Relaxed surfaces of K2C3O3N3H (Cmcm)

Miller indices refer to the conventional cell with roughly a = 13.2 Å, b = 6.8 Å, c = 6.7 Å. A slab's termination, or an adsorbate's site, needn't be the most stable one. Unless it was free, the lattice is the bulk crystal's, which may come from another functional.

A (101) slab (24 C, 8 H, 16 K, 24 N and 24 O atoms), relaxed in r2SCAN:
96
Lattice="6.6312 0 0 0 14.7671 0 0 0 26.7452" pbc="T T F"
O 0.89 6.047 8.003
O 2.426 13.431 8.003
C 0.235 7.047 8.368
C 3.081 14.431 8.368
K 6.501 3.681 8.498
N 5.528 7.068 8.474
K 3.446 11.064 8.498
N 4.419 14.452 8.474
H 1.358 0.784 8.663
N 2.378 0.813 8.7
N 0.938 8.196 8.7
H 1.958 8.168 8.663
C 4.996 0.84 8.898
C 4.951 8.224 8.898
O 6.263 0.887 9.002
O 3.684 8.271 9.002
C 2.983 1.944 9.194
C 0.332 9.328 9.194
N 4.317 1.976 9.26
K 3.228 5.552 9.287
N 5.629 9.359 9.26
K 0.088 12.936 9.287
O 2.256 2.908 9.565
O 1.06 10.292 9.565
O 5.621 4.566 10.892
O 4.326 11.95 10.892
N 1.019 5.506 11.381
C 6.312 5.506 11.364
N 2.297 12.89 11.381
C 3.635 12.89 11.364
K 0.056 2.054 11.46
K 3.259 9.438 11.46
C 1.636 6.603 11.908
O 2.908 6.604 11.927
H 4.629 6.583 11.896
N 5.649 6.588 11.896
O 0.407 13.988 11.927
C 1.679 13.987 11.908
N 4.298 13.971 11.896
H 5.318 13.967 11.896
K 3.295 3.719 12.208
K 0.02 11.103 12.208
N 2.314 0.319 12.409
C 3.652 0.303 12.411
N 1.002 7.702 12.409
C 6.295 7.687 12.411
O 4.356 1.243 12.864
O 5.591 8.627 12.864
O 1.04 2.972 13.881
O 2.275 10.355 13.881
C 0.336 3.912 14.334
N 5.629 3.896 14.337
C 2.98 11.296 14.334
N 4.318 11.28 14.337
K 6.611 0.496 14.538
K 3.336 7.88 14.538
N 0.982 5.011 14.849
H 2.002 5.015 14.849
O 3.723 4.994 14.819
C 4.995 4.996 14.838
H 1.313 12.399 14.849
N 2.333 12.395 14.849
C 4.952 12.379 14.838
O 6.224 12.378 14.819
K 3.372 2.161 15.285
K 6.575 9.544 15.285
C 0.32 6.093 15.381
N 5.612 6.093 15.364
C 2.996 13.476 15.381
N 4.335 13.476 15.364
O 1.01 7.032 15.853
O 2.306 14.416 15.853
O 5.572 1.307 17.18
O 4.375 8.691 17.18
N 1.002 2.24 17.485
K 3.403 6.047 17.458
N 2.314 9.623 17.485
K 6.543 13.43 17.458
C 6.299 2.271 17.551
C 3.648 9.655 17.551
O 2.947 3.328 17.743
O 0.368 10.711 17.743
C 1.68 3.375 17.847
C 1.635 10.759 17.847
N 5.693 3.402 18.045
N 4.254 10.786 18.045
H 4.673 3.431 18.082
H 5.273 10.814 18.082
K 3.185 0.535 18.247
K 0.131 7.918 18.247
N 1.103 4.53 18.271
N 2.213 11.914 18.271
C 6.397 4.552 18.377
C 3.55 11.935 18.377
O 5.741 5.551 18.742
O 4.205 12.935 18.742

A (111) slab (18 C, 6 H, 12 K, 18 N and 18 O atoms), relaxed in r2SCAN:
72
Lattice="7.3357 0 0 2.9972 9.0431 0 0 0 29.603" pbc="T T F"
H 2.309 1.595 7.812
O 7.208 1.819 7.831
N 1.88 1.052 8.544
C 0.489 1.105 8.629
K 5.089 2.845 9.01
O 3.925 0.387 9.268
C 2.68 0.32 9.4
O 3.017 4.991 9.468
K 8.479 7.064 9.533
N 7.246 0.362 9.597
C 2.389 4.254 10.281
N 8.354 4.318 10.311
N 5.076 8.616 10.336
C 3.716 8.668 10.399
N 3.141 3.449 11.108
C 7.715 3.516 11.166
O 6.459 3.445 11.262
K 5.005 5.747 11.256
O 3.153 7.954 11.297
K 5.257 0.625 11.795
N 1.121 2.712 12.006
C 2.496 2.692 12
O 7.252 7.027 12.273
H 2.368 6.943 12.421
H 7.967 2.125 12.679
O 3.081 1.955 12.84
C 7.861 6.309 13.107
N 9.238 6.34 13.099
K 5.063 8.381 13.358
O 3.93 5.686 13.846
O 7.212 1.119 13.906
K 5.275 3.249 14.008
N 7.247 5.523 14.001
C 2.679 5.592 13.952
N 5.267 0.367 14.756
C 6.632 0.374 14.759
N 2.068 4.807 14.847
C 8.039 4.8 14.844
K 2.061 1.925 15.595
N 3.086 8.693 15.602
O 7.46 4.055 15.697
C 7.654 8.625 15.651
O 6.403 8.531 15.757
K 5.269 5.836 16.245
N 8.431 7.877 16.504
C 9.807 7.908 16.496
O 4.254 3.219 16.763
H 6.704 3.049 16.924
H 7.965 7.274 17.182
O 3.081 7.19 17.33
C 4.84 2.482 17.603
N 6.214 2.462 17.597
K 2.078 4.549 17.808
O 0.877 1.729 18.341
O 7.18 6.263 18.306
K 5.328 8.47 18.347
C 6.957 1.657 18.437
N 4.195 1.725 18.495
C 6.617 5.549 19.204
C 4.947 0.919 19.322
N 6.318 0.856 19.292
N 5.257 5.601 19.267
N 7.425 4.812 20.006
O 4.318 0.182 20.135
K 9.19 7.153 20.07
C 4.655 4.854 20.203
O 3.41 4.786 20.335
K 2.246 2.329 20.593
C 6.847 4.069 20.974
N 5.456 4.122 21.059
O 7.463 3.354 21.772
H 5.027 3.579 21.791

A (112) slab (24 C, 8 H, 16 K, 24 N and 24 O atoms), relaxed in r2SCAN with the first 38 atoms held:
96
Lattice="7.3357 0 0 -1.3414 13.6655 0 0 0 27.0863" pbc="T T F"
K 0.93 6.028 11.539
K 3.927 12.86 11.539
N 1.919 2.423 11.648
C 0.542 2.391 11.666
C 3.291 8.799 11.912
N 6.058 8.884 11.862
O 2.041 8.669 11.986
O 3.953 1.572 12.139
C 2.704 1.443 12.214
N -0.064 1.358 12.263
N 4.075 7.819 12.478
C 5.452 7.851 12.46
K 5.064 4.214 12.587
K 0.726 11.047 12.587
C 0.736 0.401 12.816
N 2.1 0.409 12.812
H 3.614 7.032 12.933
O 6.07 6.902 13.008
O -1.181 13.084 13.385
O 2.837 5.703 13.702
O 2.921 11.884 14.078
H 5.377 11.755 14.153
N 0.898 4.712 14.274
C 2.261 4.72 14.27
K 5.269 0.907 14.499
K 0.93 7.739 14.499
C 3.54 10.936 14.626
N 4.916 10.967 14.608
N 3.061 3.763 14.823
O 6.38 3.548 14.947
C 0.293 3.678 14.872
O -0.386 10.117 15.1
N 2.934 9.903 15.224
C 5.701 9.988 15.175
N 1.078 2.698 15.439
C 2.455 2.73 15.421
K 5.064 5.926 15.548
K 0.726 12.759 15.548
H 5.484 8.26 8.074
O 2.813 2.414 8.177
O 3.074 8.681 8.223
N 0.868 1.337 8.59
C 2.246 1.374 8.594
K 1.032 4.257 8.633
N 4.997 7.556 8.604
K 3.832 11.307 8.619
C 3.617 7.669 8.718
C 0.28 0.229 9.034
O 6.369 0.051 9.094
N 3.044 0.35 9.07
O -0.348 6.611 9.105
C 5.738 6.546 9.194
N 2.972 6.688 9.364
N -0.269 12.849 9.468
C 1.099 12.927 9.527
K 5.077 2.343 9.552
K 0.829 9.081 9.671
N 5.08 5.57 9.824
C 3.717 5.662 9.884
H -0.724 12.034 9.874
O 1.714 11.926 10.017
O 3.096 4.733 10.487
O 5.828 10.661 10.5
O -0.076 3.345 11.126
H 2.384 3.207 11.194
C 5.256 9.78 11.22
N 3.895 9.812 11.28
N 5.096 8.975 15.806
H 0.613 1.914 15.893
C 3.735 9.006 15.866
O 3.073 1.776 15.96
O 7.237 0.388 16.599
O 3.164 8.125 16.586
O -0.058 6.86 17.069
H 2.379 6.753 17.213
C 5.275 13.125 17.202
N 3.912 13.216 17.263
K 0.827 9.705 17.415
K 5.256 2.778 17.534
C 0.556 5.859 17.559
N 1.925 5.938 17.618
N 6.019 12.099 17.722
C 3.253 12.24 17.892
N -0.047 4.771 18.017
O 3.964 5.07 17.993
O 2.004 12.176 17.981
C 2.718 4.892 18.052
C 5.375 11.117 18.369
K 1.965 0.864 18.453
C 0.751 3.747 18.492
N 2.129 3.784 18.497
K 5.159 7.48 18.468
N 3.995 11.23 18.483
O 0.184 2.707 18.909
O 5.918 10.106 18.863
H 3.507 10.527 19.013

A (100) slab (12 C, 4 H, 8 K, 12 N and 12 O atoms), relaxed in r2SCAN:
48
Lattice="6.6312 0 0 0 6.8401 0 0 0 26.7378" pbc="T T F"
O 2.228 1.71 7.866
O 4.403 5.13 7.866
K 0 0 7.998
K 0 3.42 7.998
C 2.959 1.71 8.875
N 4.309 1.71 8.87
N 2.322 5.13 8.87
C 3.673 5.13 8.875
H 1.317 1.71 10.139
N 2.335 1.71 10.117
C 4.934 1.71 10.079
O 6.216 1.71 10.069
O 0.415 5.13 10.069
C 1.697 5.13 10.079
N 4.296 5.13 10.117
H 5.314 5.13 10.139
C 2.999 1.71 11.317
N 4.337 1.71 11.303
N 2.294 5.13 11.303
C 3.632 5.13 11.317
K 0 0 12.42
O 2.314 1.71 12.374
K 0 3.42 12.42
O 4.318 5.13 12.374
K 3.316 0 14.318
K 3.316 3.42 14.318
O 5.629 1.71 14.364
O 1.002 5.13 14.364
N 1.022 1.71 15.435
C 6.315 1.71 15.421
C 0.317 5.13 15.421
N 5.61 5.13 15.435
H 4.633 1.71 16.599
N 5.65 1.71 16.621
N 0.981 5.13 16.621
H 1.998 5.13 16.599
C 1.618 1.71 16.659
O 2.901 1.71 16.669
O 3.731 5.13 16.669
C 5.013 5.13 16.659
N 0.994 1.71 17.867
C 6.274 1.71 17.863
C 0.357 5.13 17.863
N 5.637 5.13 17.867
K 3.316 0 18.74
K 3.316 3.42 18.74
O 5.544 1.71 18.872
O 1.087 5.13 18.872

A (223) slab (36 C, 12 H, 24 K, 36 N and 36 O atoms), relaxed in r2SCAN with the first 60 atoms held:
144
Lattice="7.3357 0 0 1.6558 22.4066 0 0 0 27.7981" pbc="T T F"
C 3.733 8.967 11.658
N 5.097 8.974 11.653
K 5.064 5.943 11.83
O 5.834 14.339 11.835
N 7.913 19.677 12.038
N 1.078 2.729 12.148
C 2.455 2.758 12.126
C 6.537 19.648 12.06
O 3.158 8.068 12.351
K 3.927 16.463 12.357
N 3.895 13.433 12.534
C 5.259 13.44 12.529
O 2.612 18.899 12.638
H 0.617 2.009 12.704
C 8.698 18.781 12.729
K 3.723 21.577 12.733
O 3.073 1.89 12.795
N 5.931 18.703 12.789
O 7.26 6.97 13.197
N 6.058 12.564 13.203
H 2.38 6.852 13.289
K 0.93 9.69 13.26
C 3.291 12.486 13.263
O 2.041 12.368 13.354
C 6.73 17.828 13.464
N 8.094 17.835 13.458
O 7.175 0.793 13.641
K 8.061 14.804 13.636
N 1.919 6.131 13.844
C 0.542 6.103 13.866
C 5.452 11.619 13.932
N 4.075 11.59 13.954
K 5.269 2.918 14.163
O 6.155 16.929 14.157
N 6.892 22.293 14.34
C 8.256 22.301 14.334
O 3.953 5.354 14.444
C 2.704 5.235 14.535
K 5.064 8.032 14.538
H 3.614 10.87 14.51
N 7.272 5.157 14.595
O 6.07 10.751 14.601
O 2.921 15.831 15.003
N 1.719 21.425 15.009
H 5.377 15.713 15.094
K 3.927 18.551 15.065
C 6.288 21.347 15.069
O 5.039 21.229 15.16
C 0.736 4.282 15.27
N 2.1 4.289 15.264
K 2.067 1.259 15.441
O 2.837 9.654 15.447
N 4.916 14.992 15.65
C 3.54 14.964 15.672
C 8.449 20.48 15.738
N 7.073 20.451 15.76
O 7.496 3.383 15.963
K 0.93 11.778 15.968
N 0.898 8.748 16.145
C 2.261 8.755 16.14
H 2.299 2.518 7.712
O 7.204 2.799 7.791
N 1.857 1.868 8.341
C 0.468 1.935 8.443
O 1.473 19.205 8.594
K 7.021 21.119 8.806
O 3.888 1.059 8.943
C 2.64 0.984 9.059
N 6.859 18.193 9.128
C 8.238 18.226 9.129
K 5.092 3.405 9.224
N 7.21 1.049 9.267
H 5.392 11.442 9.59
O 2.97 11.776 9.711
K 3.844 14.549 9.7
C 6.267 17.139 9.679
N 1.696 17.262 9.731
N 2.028 0.094 9.846
O 5.02 16.979 9.779
C 0.666 0.158 9.926
K 3.729 19.335 9.99
O 2.902 5.54 10.116
N 4.936 10.777 10.193
N 7.058 16.121 10.188
C 3.55 10.837 10.291
C 8.423 16.229 10.287
K 1.116 7.522 10.54
O 1.747 21.727 10.689
C 2.3 4.636 10.768
N 0.928 4.665 10.832
O 6.966 9.981 10.803
H 6.602 15.413 10.756
C 5.721 9.885 10.9
O 1.691 15.294 10.911
N 2.944 9.879 11.016
K 8.109 12.566 11.037
N 3.074 3.696 11.401
O 5.915 20.52 11.399
K 5.218 0.751 11.519
C 0.316 3.686 11.509
H 8.38 20.397 11.485
O 6.396 3.59 11.604
O 6.934 14.132 16.194
C 5.679 14.036 16.289
K 8.112 16.971 16.279
H 6.605 19.732 16.313
N 2.921 14.026 16.398
O 1.735 19.609 16.399
K 5.221 5.156 16.761
N 3.051 7.843 16.783
O 4.303 2.428 16.887
C 7.609 7.837 16.898
H 6.728 2.308 17.042
O 6.364 7.741 16.995
C 3.694 13.086 17.03
N 5.067 13.057 16.966
O 5.903 18.401 17.109
K 4.878 10.2 17.258
C 4.907 1.493 17.511
C 2.445 6.885 17.507
N 6.272 1.601 17.61
N 1.058 6.945 17.605
O 3.093 12.182 17.682
K 3.921 20.794 17.808
C 5.328 17.564 17.872
O 0.974 0.743 18.019
N 3.967 17.628 17.952
N 4.299 0.46 18.067
C 7.063 0.583 18.119
K 2.151 3.173 18.098
O 3.025 5.946 18.087
H 0.602 6.28 18.208
N 6.12 16.673 18.531
K 8.238 14.317 18.574
C 3.355 16.738 18.739
C 6.748 21.902 18.669
N 8.127 21.936 18.67
O 2.107 16.663 18.855
K 7.965 19.009 18.992
O 6.177 20.923 19.204
C 5.526 15.786 19.355
N 4.137 15.854 19.457
O 6.127 14.922 20.007
H 3.695 15.204 20.086

A (201) slab (18 C, 6 H, 12 K, 18 N and 18 O atoms), relaxed in r2SCAN:
72
Lattice="6.6312 0 0 3.3156 9.4661 0 0 0 30.6448" pbc="T T F"
O 5.575 9.057 8.038
C 2.903 0.428 8.68
N 4.247 0.469 8.774
K 3.136 8.3 8.83
H 1.172 1.387 9.335
N 2.191 1.407 9.381
C 4.805 1.43 9.54
O 6.077 1.47 9.636
K 6.38 4.2 10.01
C 2.784 2.319 10.209
O 7.66 6.543 10.189
N 4.118 2.371 10.272
O 2.045 3.084 10.898
N 5.595 7.239 10.918
C 6.938 7.284 10.898
K 3.214 5.463 11.482
C 4.957 8.145 11.715
O 3.682 8.161 11.686
N 7.57 8.185 11.733
H 8.589 8.215 11.726
K 6.633 1.598 12.275
O 5.615 4.19 12.615
N 5.563 9.032 12.557
C 6.9 9.036 12.58
O 4.268 0.312 13.336
C 6.306 4.926 13.366
N 7.644 4.926 13.384
K 3.282 2.873 13.542
H 4.621 5.761 14.226
N 5.641 5.78 14.216
C 8.257 5.789 14.242
O 2.9 5.795 14.25
K 3.28 8.605 14.627
O 1.053 1.665 14.84
C 6.285 6.642 15.072
N 7.623 6.655 15.083
N 5.639 2.392 15.562
C 6.977 2.405 15.573
O 5.578 7.382 15.805
K 3.351 0.442 16.018
H 2.01 3.286 16.419
O 3.731 3.252 16.395
C 5.005 3.258 16.403
N 7.621 3.267 16.429
K 3.35 6.174 17.103
N 5.618 4.122 17.261
C 6.957 4.121 17.279
O 8.994 8.735 17.309
O 7.648 4.857 18.03
N 1.068 0.015 18.088
C 6.362 0.012 18.064
K 6.629 7.449 18.369
H 4.674 0.832 18.919
C 1.675 0.902 18.93
N 5.693 0.862 18.912
O 2.949 0.886 18.959
K 3.417 3.584 19.162
N 1.037 1.808 19.727
C 6.325 1.763 19.746
O 4.586 5.963 19.747
N 2.513 6.676 20.373
C 3.848 6.728 20.436
O 5.603 2.504 20.456
K 6.882 4.847 20.635
O 7.185 7.577 21.008
C 8.458 7.617 21.105
N 4.44 7.64 21.264
H 5.459 7.66 21.309
K 3.495 0.747 21.815
N 9.016 8.578 21.871
C 3.728 8.619 21.965
O 4.372 9.456 22.607
